Relaxed crystal structures

Mg2SnO4 (R3m), relaxed in r2SCAN:
{"group": "R3m", "cell": {"a": 6.046, "c": 15.09}, "sites": [["Sn", "3a", 0, 0, 0.125], ["Mg", "3a", 0, 0, 0.8619], ["Sn", "3a", 0, 0, 0.4978], ["Mg", "9b", 0.5066, 0.4934, -0.0071], ["O", "3a", 0, 0, 0.2544], ["O", "3a", 0, 0, 0.733], ["O", "9b", 0.1767, 0.8233, 0.0752], ["O", "9b", 0.8234, 0.1766, 0.9093]]}
